Relaxed structures: I41/amd TbPO4(110) on Cm ScAl3N4(010) [wurtzite (11-20)]

2 cells of TbPO4(110) on 1 of ScAl3N4(010), with [1-11] along [001]; the film is strained by +1.2% and −5.0% in the plane and +2.1% along its normal. The learned potential PET-MAD placed the film on the substrate, for up to three pairs of terminations. DFT then relaxed up to 6 Å on each side of the interface, with the rest of the substrate held and the rest of the film rigid, and the same atoms of each slab alone.

The interface (36 Al, 48 N, 64 O, 16 P, 12 Sc and 16 Tb atoms), relaxed in r2SCAN+rVV10:
192
Lattice="5.592 0 0 0.0003 10.1111 0 0 0 51.84" pbc="T T F"
Sc 2.716 4.989 6.642
N 4.553 9.406 6.723
N 4.642 4.471 6.926
N 2.858 1.934 7.008
N 2.779 6.927 7.003
Al 3.014 0.13 7.093
Al 4.407 7.66 7.127
Al 4.484 2.709 7.22
N 1.727 4.414 8.337
Sc 0.026 10.06 8.318
Al 5.574 5.096 8.416
N 0.006 2.033 8.514
Al 1.829 2.548 8.463
N 0.002 7.06 8.471
Al 1.869 7.601 8.459
N 2.005 9.515 8.457
Sc 2.772 5.04 9.995
N 4.581 9.48 9.995
Al 2.841 0.035 10.063
N 2.82 2.008 10.068
Al 4.686 2.615 10.104
N 4.776 4.523 10.06
N 2.784 7.117 10.083
Al 4.636 7.603 10.088
N 0.002 2.079 11.649
Al 1.863 2.544 11.649
N 1.758 4.414 11.649
Al 0.037 5.108 11.649
N 0.039 7.068 11.649
Al 1.907 7.681 11.649
N 1.998 9.583 11.649
Sc 0.002 10.11 11.649
Al 2.833 0.052 13.249
N 2.835 2.012 13.249
Al 4.702 2.625 13.249
N 4.794 4.527 13.249
Sc 2.797 5.054 13.249
N 2.798 7.134 13.249
Al 4.659 7.6 13.249
N 4.554 9.47 13.249
N 0.002 2.079 14.85
Al 1.863 2.544 14.85
N 1.758 4.414 14.85
Al 0.037 5.108 14.85
N 0.039 7.068 14.85
Al 1.907 7.681 14.85
N 1.998 9.583 14.85
Sc 0.002 10.11 14.85
Al 2.833 0.052 16.451
N 2.835 2.012 16.451
Al 4.702 2.625 16.451
N 4.794 4.527 16.451
Sc 2.797 5.054 16.451
N 2.798 7.134 16.451
Al 4.659 7.6 16.451
N 4.554 9.47 16.451
N 0.002 2.079 18.052
Al 1.863 2.544 18.052
N 1.758 4.414 18.052
Al 0.037 5.108 18.052
N 0.039 7.068 18.052
Al 1.907 7.681 18.052
N 1.998 9.583 18.052
Sc 0.002 10.11 18.052
Al 4.676 2.622 19.59
N 4.759 4.522 19.622
N 2.804 7.114 19.632
Al 4.659 7.607 19.62
Al 2.829 0.032 19.68
N 2.817 2.009 19.662
Sc 2.771 5.036 19.714
N 4.574 9.486 19.695
N 5.585 2.093 21.107
N 0.046 7.008 21.145
Al 0.006 5.066 21.217
Al 1.897 7.612 21.224
Sc 5.583 0.039 21.347
Al 1.837 2.53 21.25
N 1.976 9.539 21.305
N 1.758 4.405 21.393
Al 4.715 2.545 22.725
Al 4.666 7.543 22.706
N 4.718 4.451 22.81
N 2.871 6.925 22.768
Al 2.804 0.023 22.919
N 2.857 2.015 22.888
N 4.491 9.373 22.886
Sc 2.722 4.862 23.112
N 0.187 1.564 23.83
N 0.195 7.091 24.087
Al 0.027 5.287 24.201
Al 1.906 7.567 24.202
Al 1.68 2.401 24.369
Sc 5.585 9.894 24.489
N 2.099 9.36 24.566
N 1.346 4.177 24.897
O 4.416 5.467 25.604
O 2.289 1.488 26.037
O 2.467 6.962 25.973
O 5.422 1.823 26.49
P 3.751 6.423 26.637
Tb 2.709 9.2 26.735
Tb 5.525 4.051 26.961
P 1.187 1.573 27.112
O 4.476 7.716 27.112
O 1.128 0.212 27.838
O 3.646 5.446 27.817
O 1.509 2.751 28.038
O 3.847 0.333 28.471
O 0.968 5.386 28.493
O 1.618 7.863 28.526
O 4.342 2.86 28.63
P 4.074 1.558 29.39
P 1.258 6.624 29.353
Tb 5.496 9.143 29.408
Tb 2.658 4.098 29.462
O 5.286 1.161 30.248
O 0 6.997 30.16
O 2.873 1.87 30.284
O 2.394 6.239 30.307
O 1.061 3.701 31.049
O 3.857 8.766 31.034
O 4.252 4.473 31.062
O 1.446 9.506 31.059
Tb 1.261 1.558 31.89
P 5.458 4.086 31.92
Tb 4.058 6.613 31.89
P 2.662 9.142 31.92
O 2.963 0.273 32.767
O 5.156 2.844 32.767
O 0.168 5.328 32.767
O 2.36 7.899 32.767
O 0.168 0.271 33.523
O 2.36 2.842 33.52
O 2.964 5.327 33.523
O 5.156 7.897 33.52
Tb 4.06 1.557 34.397
P 2.659 4.084 34.368
Tb 1.264 6.613 34.397
P 5.455 9.139 34.368
O 3.861 3.712 35.238
O 1.454 4.455 35.233
O 1.065 8.768 35.238
O 4.25 9.51 35.233
O 2.467 1.186 36.022
O 0.06 1.929 36.022
O 5.263 6.241 36.022
O 2.856 6.985 36.022
P 1.264 1.558 36.89
Tb 5.456 4.086 36.861
P 4.06 6.614 36.89
Tb 2.66 9.141 36.861
O 0.962 0.316 37.738
O 1.566 2.801 37.737
O 3.758 5.372 37.738
O 4.362 7.856 37.737
O 3.757 0.314 38.49
O 4.362 2.799 38.493
O 0.962 5.37 38.49
O 1.566 7.854 38.493
P 4.057 1.556 39.338
P 1.261 6.612 39.338
Tb 2.662 4.085 39.368
Tb 5.458 9.141 39.368
O 5.25 1.168 40.218
O 2.861 1.944 40.214
O 2.455 6.223 40.218
O 0.066 7 40.214
O 1.058 3.684 40.963
O 4.261 4.485 40.967
O 3.854 8.74 40.963
O 1.465 9.54 40.967
Tb 1.261 1.558 41.845
P 5.457 4.085 41.828
Tb 4.057 6.613 41.845
P 2.662 9.141 41.828
O 2.988 0.275 42.665
O 5.131 2.841 42.669
O 0.192 5.33 42.665
O 2.335 7.897 42.669
O 0.269 0.258 43.529
O 2.259 2.858 43.525
O 3.065 5.314 43.529
O 5.055 7.913 43.525
Tb 4.057 1.556 44.199
Tb 1.262 6.612 44.199
P 2.66 4.085 44.429
P 5.457 9.14 44.429
O 3.816 3.514 45.245
O 1.503 4.653 45.244
O 1.02 8.569 45.245
O 4.299 9.709 45.244

The strained slab of I41/amd TbPO4(110) alone (64 O, 16 P and 16 Tb atoms), relaxed in r2SCAN+rVV10:
96
Lattice="5.592 0 0 0.0003 10.1111 0 0 0 33.6" pbc="T T F"
O 2.432 1.014 7.168
O 0.111 2.121 7.169
O 5.228 6.07 7.168
O 2.907 7.176 7.169
P 1.272 1.568 7.987
P 4.069 6.624 7.986
Tb 5.466 4.096 8.184
Tb 2.67 9.152 8.184
O 0.873 0.339 8.887
O 1.673 2.799 8.885
O 3.669 5.395 8.887
O 4.47 7.854 8.885
O 3.743 0.326 9.742
O 4.394 2.812 9.743
O 0.947 5.381 9.742
O 1.598 7.867 9.743
P 4.067 1.569 10.585
Tb 2.671 4.097 10.576
P 1.271 6.624 10.585
Tb 5.467 9.152 10.576
O 2.87 1.96 11.45
O 0.074 7.015 11.45
O 5.264 1.177 11.451
O 2.468 6.233 11.451
O 1.073 3.717 12.214
O 4.268 4.477 12.214
O 3.869 8.773 12.214
O 1.472 9.533 12.214
Tb 1.27 1.569 13.061
P 5.467 4.098 13.091
Tb 4.067 6.625 13.061
P 2.671 9.153 13.091
O 2.972 0.284 13.938
O 5.165 2.856 13.938
O 0.176 5.34 13.938
O 2.369 7.911 13.938
O 0.177 0.283 14.693
O 2.368 2.853 14.691
O 2.973 5.338 14.693
O 5.165 7.909 14.691
P 2.668 4.095 15.539
P 5.464 9.151 15.539
Tb 4.069 1.569 15.568
Tb 1.273 6.624 15.568
O 3.87 3.724 16.409
O 1.463 4.466 16.404
O 1.074 8.779 16.409
O 4.259 9.522 16.404
O 2.476 1.198 17.193
O 0.069 1.941 17.193
O 5.272 6.253 17.193
O 2.865 6.997 17.193
Tb 5.464 4.097 18.032
Tb 2.669 9.153 18.032
P 1.273 1.57 18.061
P 4.069 6.625 18.061
O 0.971 0.328 18.909
O 1.574 2.812 18.908
O 3.767 5.383 18.909
O 4.371 7.868 18.908
O 3.766 0.326 19.661
O 4.371 2.81 19.664
O 0.97 5.381 19.661
O 1.575 7.866 19.664
P 4.066 1.568 20.509
Tb 2.671 4.097 20.538
P 1.27 6.623 20.509
Tb 5.467 9.152 20.538
O 5.259 1.18 21.389
O 2.87 1.956 21.385
O 2.463 6.235 21.389
O 0.074 7.011 21.385
O 1.067 3.696 22.134
O 4.27 4.496 22.138
O 3.863 8.752 22.134
O 1.474 9.552 22.138
Tb 1.27 1.569 23.016
P 5.466 4.097 22.999
Tb 4.066 6.625 23.016
P 2.67 9.152 22.999
O 2.997 0.287 23.836
O 5.14 2.853 23.84
O 0.201 5.342 23.836
O 2.344 7.909 23.84
O 0.278 0.27 24.7
O 2.268 2.869 24.696
O 3.074 5.326 24.7
O 5.064 7.925 24.696
Tb 4.066 1.568 25.369
Tb 1.27 6.624 25.369
P 2.669 4.096 25.6
P 5.465 9.152 25.6
O 3.825 3.526 26.416
O 1.512 4.665 26.415
O 1.029 8.581 26.416
O 4.308 9.721 26.415
